Relaxed structures from a DFT study of V3P (P42/n)

They can include metastable forms and reference structures, such as a clean host or a free molecule. Learned potentials proposed many of the starting structures, and made any amorphous part.

A crystal (V3P), relaxed in rev-vdW-DF2:
{"group": "P4_2/n", "origin": 2, "cell": {"a": 9.291, "c": 4.722}, "sites": [["P", "8g", 0.0419, 0.2692, 0.4855], ["V", "8g", 0.0344, 0.9468, 0.7583], ["V", "8g", 0.1017, 0.2597, 0.9875], ["V", "8g", 0.1592, 0.8325, 0.2669]]}
